Relaxed point defects in GeZn2Te4 (I-4)

Each is one defect in a periodic cell, named by the atoms that it adds and removes. Nearby atoms may have rearranged, and its site needn't be the most stable one. Unless it was free, the lattice is the bulk crystal's, which may come from another functional.

One Ge vacancy (Ge8Te36Zn18), relaxed in r2SCAN+rVV10:
62
Lattice="0 0 11.8665 8.8636 8.8636 -5.9332 -8.8636 8.8636 5.9332" pbc="T T T"
Te 7.017 7.836 -4.643
Te 7.22 10.149 -1.653
Te 4.459 7.484 -1.649
Ge 0.025 5.83 0.016
Ge 5.887 5.998 -0.046
Zn 2.911 8.88 0.011
Ge 5.901 11.773 -0.048
Ge -0.025 11.897 0.016
Te -1.522 4.434 1.597
Te 4.378 4.587 1.555
Te 1.567 7.215 1.596
Te -1.567 10.512 1.596
Te 4.317 10.499 1.603
Te 1.522 13.294 1.597
Zn 0.046 2.623 2.698
Zn -0.046 15.104 2.698
Zn 0 8.864 2.935
Zn 5.764 8.843 3.09
Te 1.581 4.268 4.193
Te -1.581 13.46 4.193
Te -4.321 4.554 4.346
Te 4.059 7.236 4.304
Te -1.583 7.267 4.313
Te -4.059 10.491 4.304
Te 1.583 10.46 4.313
Te 4.321 13.174 4.346
Te -7.329 7.957 5.035
Te 7.329 9.77 5.035
Zn 0.012 5.737 5.824
Zn -0.012 11.991 5.824
Zn 0 0 5.934
Zn 5.773 5.945 5.875
Zn -5.773 11.782 5.875
Zn -5.794 6.025 6.009
Ge -2.823 8.876 5.954
Ge 2.823 8.852 5.954
Zn 5.794 11.702 6.009
Te -7.017 9.891 7.223
Te 1.475 1.518 7.549
Te -1.316 4.123 7.499
Te 1.275 7.404 7.477
Te -1.275 10.323 7.477
Te 1.316 13.604 7.499
Te -1.475 16.209 7.549
Te -4.272 7.481 7.634
Te 4.272 10.246 7.634
Zn -2.787 5.764 8.932
Zn 2.867 5.833 8.885
Zn -2.867 11.894 8.885
Zn 2.787 11.963 8.932
Te -7.22 7.578 10.214
Te -4.459 10.243 10.217
Te 1.303 4.211 10.279
Te -1.292 7.413 10.311
Te 1.292 10.314 10.311
Te -1.303 13.516 10.279
Ge -5.901 5.954 11.818
Ge -5.887 11.73 11.821
Zn -2.911 8.847 11.878
Te -4.378 13.14 13.421
Te -4.317 7.228 13.47
Zn -5.764 8.884 14.957
